Relaxed crystal structures

AgCu2PS4 (Pmn21), relaxed in r2SCAN:
{"group": "Pmn2_1", "cell": {"a": 7.629, "b": 6.256, "c": 6.168}, "sites": [["Ag", "2a", 0, 0.1474, 0], ["Cu", "4b", 0.2484, 0.3192, 0.5003], ["P", "2a", 0, 0.8131, 0.5082], ["S", "2a", 0, 0.1347, 0.5932], ["S", "2a", 0, 0.778, 0.1738], ["S", "4b", 0.2205, 0.6628, 0.6329]]}
